Relaxed surfaces of La5Nb2O12 (C2/m)

Miller indices refer to the conventional cell with roughly a = 13.0 Å, b = 6.2 Å, c = 7.9 Å, beta = 107.6°. A slab's termination, or an adsorbate's site, needn't be the most stable one. Unless it was free, the lattice is the bulk crystal's, which may come from another functional.

A (11-2) slab (30 La, 12 Nb and 72 O atoms), relaxed in HSE06+D4 with the first 58 atoms held:
114
Lattice="12.5435 0 0 -0.2198 14.3312 0 0 0 24.6907" pbc="T T F"
O 5.599 3.855 6.722
O 5.49 11.02 6.722
O 6.498 1.199 6.942
O 8.384 4.508 6.922
O 6.388 8.365 6.942
O 8.274 11.673 6.922
O 2.11 1.016 7.141
O 2 8.182 7.141
O 0.063 4.789 7.181
O -0.047 11.954 7.181
Nb 7.304 2.95 7.291
Nb 7.195 10.116 7.291
O 8.997 1.94 7.476
O 8.887 9.106 7.476
La 4.286 0.445 7.737
La 4.176 7.611 7.737
La 1.737 3.266 7.759
La 1.628 10.432 7.759
La 10.572 3.796 7.894
La 8.148 6.86 7.883
La 0.038 7.021 7.896
La 10.463 10.961 7.894
La 8.038 14.026 7.883
La -0.072 14.186 7.896
O 3.294 5.276 8.175
O 3.184 12.442 8.175
Nb 5.025 4.294 8.53
Nb 4.915 11.46 8.53
O 12.368 2.237 8.627
O 10.339 6.107 8.586
O 12.258 9.402 8.627
O 10.229 13.273 8.586
O 4.045 2.562 8.709
O 5.98 5.994 8.655
O 3.935 9.728 8.709
O 5.87 13.16 8.655
O 6.822 3.262 9.102
O 6.712 10.428 9.102
O 1.048 6.493 9.876
O 0.938 13.658 9.876
O 1.95 3.765 10.241
O 3.867 7.16 10.224
O 1.841 10.93 10.241
O 3.757 14.325 10.224
O 8.228 0.233 10.265
O 10.141 3.584 10.276
Nb 2.785 5.533 10.324
O 8.118 7.398 10.265
O 10.031 10.75 10.276
Nb 2.675 12.698 10.324
O 4.612 4.484 10.585
O 4.502 11.649 10.585
La 12.345 2.841 10.997
La 9.898 5.879 11.009
La 12.235 10.007 10.997
La 9.788 13.044 11.009
La 8.067 2.543 11.095
La 7.957 9.709 11.095
La 3.83 2.272 11.145
La 6.117 6.341 11.144
La 3.721 9.438 11.145
La 6.007 13.507 11.144
O 11.576 0.56 11.623
O 11.466 7.725 11.623
Nb 0.861 6.632 11.836
Nb 0.752 13.798 11.836
O 6.005 1.457 11.918
O 5.895 8.623 11.918
O 1.724 1.259 12.02
O 7.959 4.892 11.962
O 1.614 8.425 12.02
O 7.849 12.057 11.962
O 12.245 5.049 12.054
O 12.135 12.215 12.054
O 2.594 5.677 12.331
O 2.484 12.843 12.331
O 9.377 1.788 13.035
O 9.267 8.953 13.035
O 12.14 2.476 13.458
O 10.103 6.238 13.519
O 12.03 9.642 13.458
O 9.993 13.404 13.519
Nb 11.242 0.715 13.615
O 3.83 2.838 13.568
O 5.741 6.12 13.616
Nb 11.133 7.881 13.615
O 3.72 10.004 13.568
O 5.632 13.285 13.616
O 0.205 6.967 14.054
O 0.095 14.133 14.054
La 5.583 1.254 14.237
La 5.473 8.419 14.237
La 3.514 5.2 14.309
La 7.925 5.411 14.252
La 3.404 12.366 14.309
La 7.815 12.576 14.252
La 1.934 1.814 14.39
La 11.9 4.579 14.42
La 1.824 8.98 14.39
La 11.79 11.745 14.42
O 7.215 3.121 14.47
O 7.105 10.287 14.47
Nb 8.84 2.147 14.783
Nb 8.73 9.312 14.783
O 3.571 0.275 14.984
O 1.513 4.048 15.021
O 3.461 7.44 14.984
O 1.404 11.213 15.021
O 7.793 0.627 15.247
O 9.647 3.842 15.229
O 7.683 7.792 15.247
O 9.537 11.008 15.229
O 10.542 1.207 15.298
O 10.432 8.373 15.298

A (11-2) slab with OH added as an adsorbate (1 H, 30 La, 12 Nb and 73 O atoms, net moment 0.8 μB), relaxed in HSE06+D4 with the first 58 atoms held:
116
Lattice="12.5435 0 0 -0.2198 14.3312 0 0 0 24.6907" pbc="T T F"
O 5.599 3.855 6.722
O 5.49 11.02 6.722
O 6.498 1.199 6.942
O 8.384 4.508 6.922
O 6.388 8.365 6.942
O 8.274 11.673 6.922
O 2.11 1.016 7.141
O 2 8.182 7.141
O 0.063 4.789 7.181
O -0.047 11.954 7.181
Nb 7.304 2.95 7.291
Nb 7.195 10.116 7.291
O 8.997 1.94 7.476
O 8.887 9.106 7.476
La 4.286 0.445 7.737
La 4.176 7.611 7.737
La 1.737 3.266 7.759
La 1.628 10.432 7.759
La 10.572 3.796 7.894
La 8.148 6.86 7.883
La 0.038 7.021 7.896
La 10.463 10.961 7.894
La 8.038 14.026 7.883
La -0.072 14.186 7.896
O 3.294 5.276 8.175
O 3.184 12.442 8.175
Nb 5.025 4.294 8.53
Nb 4.915 11.46 8.53
O 12.368 2.237 8.627
O 10.339 6.107 8.586
O 12.258 9.402 8.627
O 10.229 13.273 8.586
O 4.045 2.562 8.709
O 5.98 5.994 8.655
O 3.935 9.728 8.709
O 5.87 13.16 8.655
O 6.822 3.262 9.102
O 6.712 10.428 9.102
O 1.048 6.493 9.876
O 0.938 13.658 9.876
O 1.95 3.765 10.241
O 3.867 7.16 10.224
O 1.841 10.93 10.241
O 3.757 14.325 10.224
O 8.228 0.233 10.265
O 10.141 3.584 10.276
Nb 2.785 5.533 10.324
O 8.118 7.398 10.265
O 10.031 10.75 10.276
Nb 2.675 12.698 10.324
O 4.612 4.484 10.585
O 4.502 11.649 10.585
La 12.345 2.841 10.997
La 9.898 5.879 11.009
La 12.235 10.007 10.997
La 9.788 13.044 11.009
La 8.067 2.543 11.095
La 7.957 9.709 11.095
La 3.793 2.24 11.171
La 6.12 6.4 11.152
La 3.712 9.451 11.167
La 5.993 13.518 11.185
O 11.651 0.507 11.57
O 11.48 7.706 11.624
O 5.936 1.434 11.842
Nb 0.876 6.623 11.837
Nb 0.769 13.774 11.834
O 7.93 4.964 11.86
O 5.896 8.691 11.875
O 1.728 1.243 12
O 12.248 5.037 12.039
O 1.617 8.416 12.006
O 7.856 12.074 11.961
O 12.162 12.184 12.037
O 2.579 5.676 12.332
O 2.513 12.839 12.328
O 9.557 1.621 12.877
O 9.278 8.937 13.018
O 12.177 2.463 13.434
O 3.781 2.83 13.473
O 5.716 6.219 13.472
O 10.086 6.221 13.535
O 12.035 9.627 13.454
O 10.05 13.338 13.513
Nb 11.283 0.672 13.558
Nb 11.097 7.852 13.615
O 3.716 10.021 13.553
O 5.67 13.343 13.635
O 7.474 2.941 13.663
O 0.201 6.947 14.011
O 0.159 14.092 14.01
La 5.59 1.404 14.224
La 7.723 5.266 14.23
La 5.467 8.456 14.223
La 7.825 12.576 14.242
La 3.415 12.415 14.328
La 1.929 1.821 14.383
La 11.924 4.572 14.404
La 3.632 5.167 14.403
La 1.827 8.975 14.389
O 7.118 10.31 14.372
La 11.802 11.714 14.42
Nb 8.895 2.106 14.616
Nb 8.718 9.309 14.771
O 3.591 0.315 14.959
O 1.497 4.057 15.017
O 3.479 7.458 14.977
O 1.426 11.213 15.024
O 10.577 1.183 15.219
O 9.486 3.783 15.231
O 7.754 0.79 15.281
O 7.644 7.839 15.251
O 10.423 8.376 15.29
O 9.508 11.003 15.251
O 5.667 4.166 15.542
H 5.741 4.119 16.497

A (11-2) slab (30 La, 12 Nb and 72 O atoms), relaxed in RPBE with the first 74 atoms held:
114
Lattice="12.6836 0 0 -0.2457 14.479 0 0 0 24.7864" pbc="T T F"
O 5.65 3.903 6.723
O 5.528 11.143 6.723
O 6.565 1.211 6.929
O 8.473 4.55 6.901
O 6.442 8.451 6.929
O 8.35 11.79 6.901
O 2.134 1.026 7.134
O 2.011 8.266 7.134
O 0.056 4.84 7.175
O -0.067 12.08 7.175
Nb 7.383 2.983 7.285
Nb 7.26 10.223 7.285
O 9.095 1.959 7.451
O 8.972 9.198 7.451
La 4.333 0.46 7.748
La 4.21 7.699 7.748
La 1.739 3.29 7.77
La 1.616 10.529 7.77
La 10.677 3.845 7.899
La 8.234 6.95 7.893
La 0.05 7.075 7.909
La 10.554 11.084 7.899
La 8.111 14.189 7.893
La -0.073 14.314 7.909
O 3.335 5.326 8.166
O 3.213 12.566 8.166
Nb 5.074 4.345 8.541
Nb 4.951 11.584 8.541
O 12.507 2.263 8.641
O 10.441 6.169 8.596
O 12.384 9.503 8.641
O 10.318 13.408 8.596
O 4.093 2.581 8.731
O 6.048 6.047 8.678
O 3.97 9.821 8.731
O 5.926 13.287 8.678
O 6.913 3.283 9.113
O 6.79 10.523 9.113
O 1.06 6.559 9.917
O 0.937 13.799 9.917
O 8.324 0.234 10.303
O 10.251 3.618 10.314
O 1.969 3.803 10.276
O 3.903 7.231 10.263
O 8.201 7.473 10.303
O 10.128 10.858 10.314
O 1.846 11.042 10.276
O 3.78 14.47 10.263
Nb 2.813 5.586 10.36
Nb 2.69 12.826 10.36
O 4.666 4.523 10.637
O 4.543 11.762 10.637
La 12.478 2.863 11.041
La 12.355 10.102 11.041
La 8.158 2.567 11.143
La 10.003 5.935 11.056
La 8.035 9.806 11.143
La 9.88 13.174 11.056
La 3.838 2.271 11.245
La 6.19 6.438 11.231
La 3.716 9.51 11.245
La 6.068 13.678 11.231
O 11.65 0.61 11.65
O 11.527 7.85 11.65
Nb 0.697 6.787 11.926
Nb 0.574 14.026 11.926
O 1.664 1.331 12.01
O 6.065 1.515 11.973
O 7.992 4.899 11.984
O 12.29 5.142 12.023
O 1.541 8.57 12.01
O 5.942 8.754 11.973
O 7.869 12.139 11.984
O 12.167 12.381 12.023
O 2.513 5.801 12.382
O 2.39 13.04 12.382
O 9.403 1.844 13.178
O 9.28 9.084 13.178
O 12.229 2.545 13.556
O 10.153 6.322 13.609
O 12.106 9.785 13.556
O 10.03 13.561 13.609
Nb 11.27 0.773 13.741
O 3.816 2.864 13.657
O 5.766 6.205 13.703
Nb 11.147 8.013 13.741
O 3.694 10.104 13.657
O 5.643 13.444 13.703
O 0.177 7.041 14.143
O 0.054 14.281 14.143
La 5.642 1.286 14.389
La 3.469 5.295 14.392
La 7.966 5.429 14.392
La 5.519 8.525 14.389
La 3.346 12.535 14.392
La 7.843 12.668 14.392
La 1.907 1.84 14.523
La 11.991 4.661 14.545
La 1.785 9.079 14.523
La 11.868 11.901 14.545
O 7.231 3.174 14.82
O 7.109 10.414 14.82
Nb 8.934 2.152 14.995
Nb 8.812 9.392 14.995
O 3.587 0.294 15.127
O 3.464 7.533 15.127
O 1.498 4.098 15.164
O 1.375 11.337 15.164
O 7.849 0.589 15.398
O 9.755 3.918 15.367
O 7.726 7.829 15.398
O 9.632 11.157 15.367
O 10.664 1.228 15.543
O 10.541 8.468 15.543

A (11-2) slab with N added as an adsorbate (30 La, 1 N, 12 Nb and 72 O atoms, net moment 1 μB), relaxed in RPBE with the first 74 atoms held:
115
Lattice="12.6836 0 0 -0.2457 14.479 0 0 0 24.7864" pbc="T T F"
O 5.65 3.903 6.723
O 5.528 11.143 6.723
O 6.565 1.211 6.929
O 8.473 4.55 6.901
O 6.442 8.451 6.929
O 8.35 11.79 6.901
O 2.134 1.026 7.134
O 2.011 8.266 7.134
O 0.056 4.84 7.175
O -0.067 12.08 7.175
Nb 7.383 2.983 7.285
Nb 7.26 10.223 7.285
O 9.095 1.959 7.451
O 8.972 9.198 7.451
La 4.333 0.46 7.748
La 4.21 7.699 7.748
La 1.739 3.29 7.77
La 1.616 10.529 7.77
La 10.677 3.845 7.899
La 8.234 6.95 7.893
La 0.05 7.075 7.909
La 10.554 11.084 7.899
La 8.111 14.189 7.893
La -0.073 14.314 7.909
O 3.335 5.326 8.166
O 3.213 12.566 8.166
Nb 5.074 4.345 8.541
Nb 4.951 11.584 8.541
O 12.507 2.263 8.641
O 10.441 6.169 8.596
O 12.384 9.503 8.641
O 10.318 13.408 8.596
O 4.093 2.581 8.731
O 6.048 6.047 8.678
O 3.97 9.821 8.731
O 5.926 13.287 8.678
O 6.913 3.283 9.113
O 6.79 10.523 9.113
O 1.06 6.559 9.917
O 0.937 13.799 9.917
O 8.324 0.234 10.303
O 10.251 3.618 10.314
O 1.969 3.803 10.276
O 3.903 7.231 10.263
O 8.201 7.473 10.303
O 10.128 10.858 10.314
O 1.846 11.042 10.276
O 3.78 14.47 10.263
Nb 2.813 5.586 10.36
Nb 2.69 12.826 10.36
O 4.666 4.523 10.637
O 4.543 11.762 10.637
La 12.478 2.863 11.041
La 12.355 10.102 11.041
La 8.158 2.567 11.143
La 10.003 5.935 11.056
La 8.035 9.806 11.143
La 9.88 13.174 11.056
La 3.838 2.271 11.245
La 6.19 6.438 11.231
La 3.716 9.51 11.245
La 6.068 13.678 11.231
O 11.65 0.61 11.65
O 11.527 7.85 11.65
Nb 0.697 6.787 11.926
Nb 0.574 14.026 11.926
O 1.664 1.331 12.01
O 6.065 1.515 11.973
O 7.992 4.899 11.984
O 12.29 5.142 12.023
O 1.541 8.57 12.01
O 5.942 8.754 11.973
O 7.869 12.139 11.984
O 12.167 12.381 12.023
O 2.474 5.811 12.405
O 2.398 13.035 12.376
O 9.381 1.856 13.183
O 9.211 9.106 13.299
O 12.201 2.554 13.573
O 10.094 6.34 13.615
O 12.02 9.814 13.57
O 10.023 13.572 13.594
Nb 11.293 0.793 13.741
O 3.8 2.86 13.657
O 5.753 6.213 13.701
O 3.645 10.102 13.681
O 5.639 13.462 13.703
O 0.236 7.007 13.913
Nb 11.089 8.044 13.878
O 0.033 14.3 14.162
La 5.604 1.274 14.391
La 3.441 5.292 14.398
La 7.943 5.462 14.388
La 5.428 8.516 14.39
La 3.303 12.504 14.398
La 7.844 12.753 14.391
La 1.893 1.86 14.53
La 1.672 9.043 14.544
La 11.98 4.779 14.563
La 11.826 11.911 14.553
O 7.209 3.191 14.762
O 7.034 10.46 14.755
Nb 8.894 2.191 14.98
O 3.554 0.291 15.124
O 3.404 7.52 15.122
Nb 8.651 9.478 15.067
O 1.315 11.357 15.147
O 1.479 4.12 15.158
O 7.814 0.623 15.417
O 9.717 3.919 15.385
O 9.524 11.219 15.444
O 10.61 1.216 15.499
O 7.59 7.906 15.488
N 11.595 7.827 15.749
O 10.342 8.532 15.786

A (11-2) slab (30 La, 12 Nb and 72 O atoms, net moment 0.6 μB), relaxed in RPBE with the first 74 atoms held:
114
Lattice="12.6836 0 0 -0.2457 14.479 0 0 0 24.7864" pbc="T T F"
O 5.65 3.903 6.723
O 5.528 11.143 6.723
O 6.565 1.211 6.929
O 8.473 4.55 6.901
O 6.442 8.451 6.929
O 8.35 11.79 6.901
O 2.134 1.026 7.134
O 2.011 8.266 7.134
O 0.056 4.84 7.175
O -0.067 12.08 7.175
Nb 7.383 2.983 7.285
Nb 7.26 10.223 7.285
O 9.095 1.959 7.451
O 8.972 9.198 7.451
La 4.333 0.46 7.748
La 4.21 7.699 7.748
La 1.739 3.29 7.77
La 1.616 10.529 7.77
La 10.677 3.845 7.899
La 8.234 6.95 7.893
La 0.05 7.075 7.909
La 10.554 11.084 7.899
La 8.111 14.189 7.893
La -0.073 14.314 7.909
O 3.335 5.326 8.166
O 3.213 12.566 8.166
Nb 5.074 4.345 8.541
Nb 4.951 11.584 8.541
O 12.507 2.263 8.641
O 10.441 6.169 8.596
O 12.384 9.503 8.641
O 10.318 13.408 8.596
O 4.093 2.581 8.731
O 6.048 6.047 8.678
O 3.97 9.821 8.731
O 5.926 13.287 8.678
O 6.913 3.283 9.113
O 6.79 10.523 9.113
O 1.06 6.559 9.917
O 0.937 13.799 9.917
O 8.324 0.234 10.303
O 10.251 3.618 10.314
O 1.969 3.803 10.276
O 3.903 7.231 10.263
O 8.201 7.473 10.303
O 10.128 10.858 10.314
O 1.846 11.042 10.276
O 3.78 14.47 10.263
Nb 2.813 5.586 10.36
Nb 2.69 12.826 10.36
O 4.666 4.523 10.637
O 4.543 11.762 10.637
La 12.478 2.863 11.041
La 12.355 10.102 11.041
La 8.158 2.567 11.143
La 10.003 5.935 11.056
La 8.035 9.806 11.143
La 9.88 13.174 11.056
La 3.838 2.271 11.245
La 6.19 6.438 11.231
La 3.716 9.51 11.245
La 6.068 13.678 11.231
O 11.65 0.61 11.65
O 11.527 7.85 11.65
Nb 0.697 6.787 11.926
Nb 0.574 14.026 11.926
O 1.664 1.331 12.01
O 6.065 1.515 11.973
O 7.992 4.899 11.984
O 12.29 5.142 12.023
O 1.541 8.57 12.01
O 5.942 8.754 11.973
O 7.869 12.139 11.984
O 12.167 12.381 12.023
O 2.49 5.809 12.405
O 2.397 13.033 12.375
O 9.382 1.854 13.184
O 9.257 9.1 13.165
O 12.076 9.804 13.55
O 12.217 2.55 13.552
O 10.12 6.325 13.618
O 3.675 10.11 13.648
O 10.029 13.572 13.595
Nb 11.294 0.762 13.742
O 3.813 2.862 13.652
O 5.764 6.217 13.698
O 5.63 13.444 13.699
Nb 11.019 8.079 13.767
O 0.128 7.067 14.062
O 0.043 14.299 14.158
La 5.622 1.264 14.39
La 3.481 5.315 14.394
La 7.957 5.46 14.393
La 5.518 8.561 14.389
La 3.324 12.518 14.399
La 7.824 12.631 14.395
La 1.906 1.868 14.523
La 11.989 4.711 14.523
La 1.746 9.06 14.507
La 11.843 11.879 14.556
O 7.216 3.18 14.766
O 7.074 10.431 14.862
Nb 8.893 2.178 14.982
Nb 8.819 9.377 15.048
O 3.566 0.295 15.125
O 3.449 7.542 15.119
O 1.487 4.123 15.151
O 1.358 11.331 15.161
O 7.829 0.621 15.429
O 9.732 3.911 15.392
O 7.716 7.819 15.406
O 9.625 11.17 15.364
O 10.633 1.221 15.486
O 10.588 8.476 15.627

A (11-2) slab (30 La, 12 Nb and 72 O atoms, net moment 2 μB), relaxed in r2SCAN with the first 38 atoms held:
114
Lattice="12.5435 0 0 -0.2198 14.3312 0 0 0 24.6907" pbc="T T F"
O 1.048 6.493 9.876
O 0.938 13.658 9.876
O 1.95 3.765 10.241
O 3.867 7.16 10.224
O 1.841 10.93 10.241
O 3.757 14.325 10.224
O 8.228 0.233 10.265
O 10.141 3.584 10.276
Nb 2.785 5.533 10.324
O 8.118 7.398 10.265
O 10.031 10.75 10.276
Nb 2.675 12.698 10.324
O 4.612 4.484 10.585
O 4.502 11.649 10.585
La 12.345 2.841 10.997
La 9.898 5.879 11.009
La 12.235 10.007 10.997
La 9.788 13.044 11.009
La 8.067 2.543 11.095
La 7.957 9.709 11.095
La 3.789 2.245 11.194
La 6.126 6.373 11.182
La 3.679 9.411 11.194
La 6.016 13.539 11.182
O 11.523 0.603 11.606
O 11.413 7.769 11.606
O 1.64 1.322 11.95
O 5.993 1.502 11.915
O 7.906 4.854 11.926
Nb 0.696 6.72 11.867
O 1.53 8.488 11.95
O 5.884 8.668 11.915
O 7.796 12.02 11.926
Nb 0.586 13.885 11.867
O 12.157 5.092 11.967
O 12.047 12.258 11.967
O 2.433 5.76 12.315
O 2.323 12.925 12.315
O 5.427 11.02 6.659
O 5.628 3.867 6.811
O 6.519 1.212 6.912
O 8.393 4.475 6.888
O 6.387 8.355 6.934
O 8.276 11.68 6.905
O 2.013 8.193 7.14
O 2.12 0.99 7.156
O 0.076 4.782 7.183
Nb 7.184 10.127 7.239
O -0.041 11.947 7.19
Nb 7.335 2.93 7.322
O 8.906 9.09 7.444
O 8.992 1.944 7.579
La 4.191 7.641 7.727
La 4.289 0.41 7.755
La 1.725 3.238 7.76
La 1.653 10.447 7.77
La 10.587 3.818 7.896
La 8.157 6.889 7.883
La 0.057 7.034 7.899
La 10.458 10.929 7.895
La 8.042 13.996 7.887
La -0.082 14.164 7.904
O 3.297 5.264 8.126
O 3.232 12.421 8.239
Nb 4.962 4.328 8.544
Nb 5.015 11.408 8.508
O 12.363 2.233 8.627
O 10.343 6.105 8.581
O 12.27 9.397 8.625
O 5.896 13.157 8.648
O 10.224 13.263 8.585
O 4.046 2.565 8.711
O 5.971 5.99 8.666
O 3.956 9.717 8.717
O 6.823 3.268 9.098
O 6.735 10.409 9.108
O 9.311 1.818 13.095
O 9.18 9.008 13.083
O 12.088 2.522 13.48
O 10.018 6.26 13.542
O 11.958 9.701 13.474
O 9.943 13.428 13.525
Nb 11.173 0.759 13.646
O 3.771 2.854 13.564
O 5.691 6.155 13.606
O 3.644 10.02 13.566
O 5.571 13.313 13.61
Nb 10.898 8.011 13.682
O 0.139 6.997 13.952
O 0.074 14.154 14.066
La 5.546 1.269 14.295
La 3.453 5.254 14.287
La 7.873 5.422 14.304
La 5.456 8.489 14.296
La 3.314 12.384 14.292
La 7.757 12.529 14.308
La 1.865 1.85 14.431
La 11.845 4.677 14.436
La 1.717 8.971 14.421
La 11.723 11.777 14.464
O 7.142 3.143 14.613
O 7.007 10.329 14.746
Nb 8.798 2.156 14.87
O 3.515 0.304 15.009
O 1.471 4.097 15.035
O 3.411 7.471 15.002
Nb 8.729 9.292 14.953
O 1.357 11.225 15.051
O 7.74 0.612 15.303
O 9.615 3.875 15.28
O 7.637 7.738 15.287
O 9.527 11.063 15.258
O 10.505 1.219 15.379
O 10.487 8.397 15.529

A (11-2) slab with H2O added as an adsorbate (2 H, 30 La, 12 Nb and 73 O atoms, net moment 2 μB), relaxed in r2SCAN with the first 38 atoms held:
117
Lattice="12.5435 0 0 -0.2198 14.3312 0 0 0 24.6907" pbc="T T F"
O 5.427 11.02 6.66
O 5.628 3.867 6.812
O 6.519 1.212 6.913
O 8.393 4.475 6.889
O 6.387 8.355 6.935
O 8.276 11.68 6.906
O 2.013 8.193 7.141
O 2.12 0.99 7.157
O 0.076 4.782 7.183
Nb 7.184 10.127 7.24
O -0.041 11.947 7.191
Nb 7.335 2.93 7.323
O 8.906 9.09 7.445
O 8.992 1.944 7.58
La 4.191 7.641 7.728
La 4.289 0.41 7.756
La 1.725 3.238 7.761
La 1.653 10.447 7.771
La 10.587 3.818 7.897
La 8.157 6.889 7.884
La 0.057 7.034 7.9
La 10.458 10.929 7.896
La 8.042 13.996 7.888
La -0.082 14.164 7.905
O 3.297 5.264 8.127
O 3.232 12.421 8.24
Nb 4.962 4.328 8.545
Nb 5.015 11.408 8.508
O 12.363 2.233 8.628
O 10.343 6.105 8.582
O 12.27 9.397 8.626
O 5.896 13.157 8.649
O 10.224 13.263 8.586
O 4.046 2.565 8.712
O 5.971 5.99 8.666
O 3.956 9.717 8.718
O 6.823 3.268 9.099
O 6.735 10.409 9.109
O 0.953 6.506 9.902
O 0.876 13.678 9.88
O 3.957 0.034 10.177
O 8.23 0.195 10.25
O 1.932 3.766 10.192
O 3.836 7.169 10.166
O 8.12 7.371 10.236
O 1.806 10.931 10.214
O 10.166 3.587 10.275
O 10.065 10.75 10.276
Nb 2.651 12.721 10.348
Nb 2.729 5.573 10.365
O 4.642 4.48 10.573
O 4.478 11.677 10.606
La 12.359 2.779 11.022
La 9.955 5.892 11
La 12.256 9.925 11.019
La 9.835 13.051 11.009
La 8.083 2.528 11.115
La 7.974 9.698 11.101
La 3.819 2.262 11.205
La 6.135 6.343 11.204
La 3.704 9.458 11.223
La 6.016 13.483 11.207
O 11.506 7.685 11.621
O 11.569 0.551 11.654
O 6.011 1.455 11.934
Nb 0.804 6.646 11.901
O 5.9 8.636 11.937
Nb 0.721 13.789 11.879
O 7.958 4.87 11.956
O 1.617 8.433 12.038
O 7.855 12.026 11.981
O 1.72 1.271 12.051
O 12.239 5.003 12.063
O 12.143 12.199 12.078
O 2.569 5.678 12.376
O 2.497 12.859 12.355
O 9.361 1.776 13.091
O 9.222 8.949 13.066
O 12.134 2.47 13.522
O 11.992 9.637 13.507
O 3.83 2.821 13.601
O 5.74 6.121 13.626
O 10.071 6.213 13.551
O 3.72 9.996 13.622
O 5.642 13.275 13.645
O 9.997 13.382 13.558
Nb 11.233 0.711 13.692
Nb 10.971 7.942 13.68
O 0.191 6.941 14.001
O 0.114 14.122 14.106
La 5.582 1.228 14.311
La 7.926 5.405 14.309
La 5.488 8.45 14.315
La 7.825 12.515 14.33
La 3.521 5.204 14.381
La 3.395 12.325 14.378
La 1.924 1.806 14.469
O 7.187 3.112 14.534
La 11.909 4.635 14.474
La 1.755 8.91 14.532
La 11.793 11.732 14.494
O 7.084 10.288 14.712
Nb 8.824 2.139 14.861
Nb 8.775 9.252 14.929
O 3.575 0.266 15.064
O 1.528 4.049 15.085
O 3.487 7.42 15.056
O 1.419 11.232 15.072
O 7.779 0.61 15.347
O 9.636 3.832 15.318
O 7.685 7.714 15.306
O 9.588 10.993 15.299
O 10.535 1.177 15.383
O 10.497 8.314 15.566
H 11.8 8.525 16.375
O 0.216 8.673 16.679
H 0.185 9.291 17.412

A (11-2) slab with H2O added as an adsorbate (2 H, 30 La, 12 Nb and 73 O atoms, net moment 2 μB), relaxed in r2SCAN with the first 38 atoms held:
117
Lattice="12.5435 0 0 -0.2198 14.3312 0 0 0 24.6907" pbc="T T F"
O 5.427 11.02 6.66
O 5.628 3.867 6.812
O 6.519 1.212 6.913
O 8.393 4.475 6.889
O 6.387 8.355 6.935
O 8.276 11.68 6.906
O 2.013 8.193 7.141
O 2.12 0.99 7.157
O 0.076 4.782 7.183
Nb 7.184 10.127 7.24
O -0.041 11.947 7.191
Nb 7.335 2.93 7.323
O 8.906 9.09 7.445
O 8.992 1.944 7.58
La 4.191 7.641 7.728
La 4.289 0.41 7.756
La 1.725 3.238 7.761
La 1.653 10.447 7.771
La 10.587 3.818 7.897
La 8.157 6.889 7.884
La 0.057 7.034 7.9
La 10.458 10.929 7.896
La 8.042 13.996 7.888
La -0.082 14.164 7.905
O 3.297 5.264 8.127
O 3.232 12.421 8.24
Nb 4.962 4.328 8.545
Nb 5.015 11.408 8.508
O 12.363 2.233 8.628
O 10.343 6.105 8.582
O 12.27 9.397 8.626
O 5.896 13.157 8.649
O 10.224 13.263 8.586
O 4.046 2.565 8.712
O 5.971 5.99 8.666
O 3.956 9.717 8.718
O 6.823 3.268 9.099
O 6.735 10.409 9.109
O 0.93 6.493 9.934
O 0.874 13.637 9.877
O 3.941 0.025 10.157
O 1.906 3.768 10.189
O 3.811 7.174 10.164
O 8.134 7.432 10.2
O 1.809 10.907 10.217
O 8.218 0.174 10.267
O 10.171 3.609 10.301
O 10.078 10.771 10.281
Nb 2.667 12.705 10.336
Nb 2.717 5.567 10.395
O 4.636 4.488 10.573
O 4.486 11.673 10.6
La 12.329 2.767 11.013
La 9.944 5.922 10.992
La 12.245 9.905 11.025
La 9.826 13.081 11
La 6.136 6.413 11.128
La 7.988 9.723 11.102
La 3.779 2.255 11.174
La 3.696 9.46 11.194
La 6.01 13.503 11.212
La 8.013 2.601 11.274
O 11.643 0.51 11.643
O 11.515 7.67 11.656
O 5.917 1.437 11.905
O 7.929 4.985 11.891
Nb 0.807 6.618 11.931
O 5.904 8.711 11.898
Nb 0.749 13.744 11.877
O 7.865 12.046 12.01
O 1.739 1.23 12.058
O 12.207 4.979 12.101
O 1.629 8.4 12.074
O 12.176 12.157 12.104
O 2.541 12.831 12.348
O 2.555 5.624 12.411
O 9.569 1.656 12.976
O 9.26 8.939 13.057
O 5.699 6.221 13.485
O 12.029 9.605 13.535
O 12.228 2.473 13.563
O 3.749 2.836 13.569
O 10.047 6.183 13.604
O 3.701 10.01 13.601
O 10.063 13.347 13.592
Nb 11.289 0.665 13.662
O 7.459 2.948 13.746
Nb 10.961 7.934 13.729
O 5.665 13.341 13.693
O 0.167 6.887 14.055
O 0.19 14.082 14.11
La 5.587 1.37 14.299
La 7.743 5.339 14.305
La 5.506 8.523 14.278
La 7.82 12.5 14.324
La 11.731 4.644 14.396
La 3.787 5.22 14.41
La 3.416 12.344 14.378
La 1.944 1.737 14.451
La 1.797 8.902 14.478
La 11.806 11.697 14.512
Nb 8.889 2.115 14.732
O 7.07 10.323 14.702
Nb 8.784 9.244 14.927
O 3.573 0.285 15.045
O 3.521 7.443 15.074
O 1.447 11.163 15.114
O 10.572 1.187 15.336
O 9.492 3.821 15.327
O 7.653 7.723 15.25
O 9.579 10.997 15.281
O 7.734 0.812 15.41
O 1.494 4.067 15.469
O 5.719 4.227 15.648
O 10.495 8.32 15.562
H 1.529 4.276 16.407
H 5.806 4.218 16.606
